Relaxed surfaces of Fe3Ga (Pm-3m)

Miller indices refer to the conventional cell with roughly a = 3.7 Å. A slab's termination, or an adsorbate's site, needn't be the most stable one. Unless it was free, the lattice is the bulk crystal's, which may come from another functional.

A (111) slab with O added as an adsorbate (45 Fe, 15 Ga and 1 O atoms, net moment 115.1 μB), relaxed in r2SCAN with the first 36 atoms held:
61
Lattice="7.7248 4.4599 0 0 8.9198 0 0 0 22.5497" pbc="T T F"
Ga 0 2.973 5.543
Ga 5.15 2.973 5.543
Ga 2.575 7.433 5.543
Fe 1.261 0.728 5.878
Fe 2.575 3.004 5.878
Fe 1.314 5.188 5.878
Fe 3.836 5.188 5.878
Fe 6.464 5.188 5.878
Fe 0 7.464 5.878
Fe 5.15 7.464 5.878
Fe 3.889 9.648 5.878
Fe 6.411 9.648 5.878
Fe 0 1.497 7.905
Ga 2.575 1.487 7.942
Fe 1.278 3.711 7.905
Fe 3.872 3.711 7.905
Fe 6.428 3.711 7.905
Ga 0 5.947 7.942
Ga 5.15 5.947 7.942
Fe 2.575 5.957 7.905
Fe 1.297 8.171 7.905
Fe 3.853 8.171 7.905
Fe 6.447 8.171 7.905
Fe 5.15 10.417 7.905
Ga 0 0 10.025
Fe 1.287 2.23 10.025
Fe 3.862 2.23 10.025
Fe 0 4.46 10.025
Ga 2.575 4.46 10.025
Fe 5.15 4.46 10.025
Fe 1.287 6.69 10.025
Fe 3.862 6.69 10.025
Fe 6.437 6.69 10.025
Fe 2.575 8.92 10.025
Ga 5.15 8.92 10.025
Fe 6.437 11.15 10.025
Fe 1.275 0.756 12.146
Fe 2.558 2.978 12.146
Ga 5.15 2.973 12.095
Fe 1.283 5.186 12.146
Fe 3.884 5.216 12.126
Fe 6.45 5.216 12.146
Fe 0 7.409 12.126
Ga 2.575 7.433 12.095
Fe 5.167 7.438 12.146
Fe 6.442 9.646 12.146
Fe 3.841 9.675 12.126
Ga 0 2.973 12.156
Fe 3.8 3.698 14.139
Fe 6.452 3.78 14.139
Fe 2.528 5.902 14.139
Fe 1.273 8.24 14.139
Fe 3.924 8.158 14.139
Fe 5.197 10.362 14.139
Fe 0 1.489 14.338
Fe 1.285 3.715 14.338
Fe 6.44 8.175 14.338
Ga 5.07 5.901 14.413
Ga 0 6.039 14.413
Ga 2.655 10.36 14.413
O 0 2.975 15.521

A (111) slab (45 Fe and 15 Ga atoms, net moment 115 μB), relaxed in r2SCAN with the first 36 atoms held:
60
Lattice="7.7248 4.4599 0 0 8.9198 0 0 0 22.5497" pbc="T T F"
Ga 0 2.973 5.543
Ga 5.15 2.973 5.543
Ga 2.575 7.433 5.543
Fe 1.261 0.728 5.878
Fe 2.575 3.004 5.878
Fe 1.314 5.188 5.878
Fe 3.836 5.188 5.878
Fe 6.464 5.188 5.878
Fe 0 7.464 5.878
Fe 5.15 7.464 5.878
Fe 3.889 9.648 5.878
Fe 6.411 9.648 5.878
Fe 0 1.497 7.905
Ga 2.575 1.487 7.942
Fe 1.278 3.711 7.905
Fe 3.872 3.711 7.905
Fe 6.428 3.711 7.905
Ga 0 5.947 7.942
Ga 5.15 5.947 7.942
Fe 2.575 5.957 7.905
Fe 1.297 8.171 7.905
Fe 3.853 8.171 7.905
Fe 6.447 8.171 7.905
Fe 5.15 10.417 7.905
Ga 0 0 10.025
Fe 1.287 2.23 10.025
Fe 3.862 2.23 10.025
Fe 0 4.46 10.025
Ga 2.575 4.46 10.025
Fe 5.15 4.46 10.025
Fe 1.287 6.69 10.025
Fe 3.862 6.69 10.025
Fe 6.437 6.69 10.025
Fe 2.575 8.92 10.025
Ga 5.15 8.92 10.025
Fe 6.437 11.15 10.025
Fe 1.298 0.749 12.147
Ga 0 2.971 12.103
Fe 2.576 2.964 12.143
Ga 5.152 2.974 12.103
Fe 1.279 5.207 12.143
Fe 3.87 5.209 12.143
Fe 6.427 5.209 12.147
Fe 0 7.421 12.147
Ga 2.573 7.434 12.103
Fe 5.149 7.424 12.143
Fe 3.855 9.669 12.143
Fe 6.446 9.667 12.143
Fe 0 1.457 14.176
Fe 1.312 3.729 14.169
Fe 3.84 3.732 14.169
Fe 6.463 3.731 14.176
Fe 2.573 5.92 14.169
Fe 1.262 8.191 14.176
Fe 3.885 8.191 14.169
Fe 6.413 8.189 14.169
Fe 5.152 10.379 14.169
Ga 2.577 1.488 14.503
Ga 0 5.944 14.503
Ga 5.148 5.948 14.503
